Relaxed crystal structures

NiBeSi (Cmce), relaxed in r2SCAN:
{"group": "Cmce", "cell": {"a": 9.618, "b": 7.494, "c": 7.465}, "sites": [["Ni", "8d", 0.2084, 0, 0], ["Ni", "8f", 0.5, 0.3123, 0.1864], ["Be", "16g", 0.1286, 0.2782, 0.0525], ["Si", "16g", 0.3733, 0.0523, 0.217]]}

NiBeSi (Pnma), relaxed in r2SCAN:
{"group": "Pnma", "cell": {"a": 4.54, "b": 3.706, "c": 7.285}, "sites": [["Ni", "4c", 0.7261, 0.25, 0.1538], ["Si", "4c", 0.2013, 0.25, 0.0338], ["Be", "4c", 0.0779, 0.25, 0.6925]]}
